Relaxed surfaces of BiSe2 (C2/m)

Miller indices refer to the conventional cell with roughly a = 16.8 Å, b = 4.2 Å, c = 12.4 Å, beta = 127.0°. A slab's termination, or an adsorbate's site, needn't be the most stable one. Unless it was free, the lattice is the bulk crystal's, which may come from another functional.

A (001) slab (8 Bi and 16 Se atoms), relaxed in r2SCAN+rVV10 with the first 12 atoms held:
24
Lattice="4.1629 0 0 -2.0815 8.375 0 0 0 31.8815" pbc="T T F"
Se 2.081 4.577 11.947
Bi 0 2.635 12.606
Se 0 7.33 12.944
Se 2.081 1.045 14.077
Bi 2.081 5.74 14.415
Se 0 3.798 15.074
Se 0 7.377 16.807
Bi 0 1.048 17.285
Se 2.081 4.774 17.884
Se 2.081 2.569 18.714
Bi 0 6.295 19.313
Se 2.081 8.34 19.791
Se 2.042 8.373 7.004
Bi 2.042 1.914 7.796
Se -0.056 5.525 7.978
Se -0.029 3.491 9.197
Bi 2.033 7.09 9.379
Se 2.033 0.713 10.175
Se 0.019 3.363 21.503
Bi 2.1 1.406 22.335
Se 2.109 6.231 22.423
Se 2.094 8.202 23.756
Bi 0.021 4.593 23.85
Se 2.102 2.743 24.711

A (31-2) slab (16 Bi and 32 Se atoms), relaxed in r2SCAN+rVV10 with the first 24 atoms held:
48
Lattice="9.8549 0 0 -0.4414 10.4373 0 0 0 26.0949" pbc="T T F"
Se 5.657 2.376 10.476
Se 6.336 9.407 10.685
Se 2.589 4.275 10.88
Bi 6.062 5.197 11.123
Se 3.469 7.646 11.239
Bi 0.92 6.67 11.287
Bi 3.221 0.066 11.562
Se 0.231 9.527 11.609
Bi 7.935 1.539 11.725
Se 1.552 2.461 11.969
Se 7.219 7.767 12.163
Se 8.339 4.36 12.373
Se 4.778 4.83 13.722
Se 5.899 1.423 13.931
Se 1.71 6.728 14.126
Bi 5.183 7.65 14.369
Bi 0.041 9.123 14.533
Se 2.59 10.099 14.485
Bi 2.342 2.52 14.808
Se 9.648 1.544 14.856
Bi 7.055 3.993 14.972
Se 0.673 4.915 15.215
Se 6.339 10.22 15.41
Se 7.46 6.813 15.619
Se 6.153 10.366 7.151
Se 3.512 1.861 7.591
Se 7.055 7.022 7.621
Se 4.31 5.226 7.908
Bi 6.788 2.544 7.992
Bi 1.92 4.082 8.207
Se 1.086 7.077 8.424
Bi 3.669 7.881 8.47
Bi 8.173 9.35 8.572
Se 2.475 0.089 8.739
Se 8.042 5.373 9.002
Se 9.156 1.95 9.179
Se 3.961 7.24 16.916
Se 5.075 3.817 17.092
Se 0.787 9.101 17.356
Bi 4.503 10.277 17.522
Bi 9.448 1.309 17.625
Se 2.176 2.113 17.671
Bi 1.342 5.107 17.888
Bi 6.329 6.646 18.103
Se 8.807 3.963 18.187
Se 6.063 2.167 18.474
Se -0.249 7.328 18.504
Se 6.523 9.261 18.944

A (311) slab (20 Bi and 40 Se atoms), relaxed in r2SCAN+rVV10 with the first 24 atoms held:
60
Lattice="10.4467 0 0 3.398 12.3051 0 0 0 28.0245" pbc="T T F"
Bi 5.893 1.503 11.905
Se 10.125 2.32 11.963
Bi 6.339 10.193 11.993
Se 3.538 11.025 11.974
Se 2.538 5.143 12.425
Se 8.858 8.597 12.358
Se 3.009 1.411 12.552
Se 10.534 10.263 12.619
Se 5.869 4.234 13.014
Se 5.407 7.835 13.002
Bi 2.606 8.667 12.983
Bi 10.1 5.051 13.072
Bi 3.405 3.599 14.502
Se 8.098 0.815 14.572
Se 7.637 4.416 14.56
Bi 3.851 12.288 14.591
Se 10.496 7.239 15.022
Se 6.37 10.692 14.955
Se 10.968 3.507 15.149
Se 4.647 0.053 15.216
Se 3.38 6.329 15.611
Se 2.919 9.93 15.6
Bi 10.564 10.762 15.581
Bi 7.612 7.147 15.67
Se 7.439 0.838 7.01
Se 0.408 0.754 7.739
Bi 4.897 0.877 8.003
Bi 12.098 12.114 9.098
Se 2.09 0.27 9.318
Se 6.053 8.975 9.407
Se 5.041 3.035 9.724
Bi 8.959 7.994 9.682
Se 11.304 6.463 9.929
Se 8.95 11.588 10.009
Se 2.461 8.205 10.088
Se 8.366 2.259 10.373
Bi 2.123 2.827 10.447
Se 7.847 5.71 10.377
Bi 5.207 6.681 10.506
Se 5.666 2.875 17.208
Bi 11.429 5.738 17.172
Se 5.111 6.451 17.208
Bi 8.56 1.943 17.404
Se 0.528 0.284 17.604
Se 7.965 9.373 17.627
Se 2.059 2.087 17.832
Se 8.447 5.619 17.775
Bi 4.766 0.481 18.192
Se 11.454 8.379 18.202
Se 10.842 11.927 18.262
Bi 4.865 8.913 18.492
Bi 8.683 7.696 19.56
Bi 5.75 3.993 19.729
Se 3.118 4.978 19.801
Se 2.588 8.463 19.936
Se 8.561 2.513 20.195
Se 10.122 4.293 20.326
Bi 1.991 2.712 20.486
Se 6.078 7.63 20.504
Se 4.901 1.671 20.804

A (201) slab (12 Bi and 24 Se atoms), relaxed in r2SCAN+rVV10 with the first 18 atoms held:
36
Lattice="4.1629 0 0 2.0815 18.4054 0 0 0 29.2733" pbc="T T F"
Bi 4.163 14.112 11.588
Se 2.081 16.155 12.017
Se 2.081 12.117 12.244
Se 2.081 8.159 12.627
Se 4.163 5.289 13.208
Se 4.163 2.914 13.328
Se 2.081 0.044 13.908
Se 4.163 14.492 14.291
Se 4.163 10.454 14.519
Bi 2.081 12.497 14.948
Bi 2.081 2.322 15.411
Bi 2.081 17.135 15.482
Bi 2.081 6.96 15.946
Se 4.163 9.003 16.375
Se 4.163 4.965 16.602
Se 4.163 1.007 16.985
Se 4.163 16.542 17.566
Se 4.163 14.168 17.685
Bi 4.143 3.196 7.513
Se 2.075 0.997 7.759
Se 2.069 5.158 7.78
Se 4.156 7.382 9.539
Se 2.067 17.362 9.973
Se 4.149 3.165 10.177
Bi 2.067 1.009 10.399
Bi 2.072 5.681 10.604
Bi 4.163 9.371 11.375
Se 2.061 11.386 18.242
Se 1.5 7.099 18.801
Se 1.911 2.771 19.194
Bi 4.028 4.52 19.298
Bi 2.069 13.639 19.689
Bi 4.128 10.18 19.94
Se 2.653 7.292 20.86
Se 4.197 12.475 21.371
Se 2.069 9.374 21.837
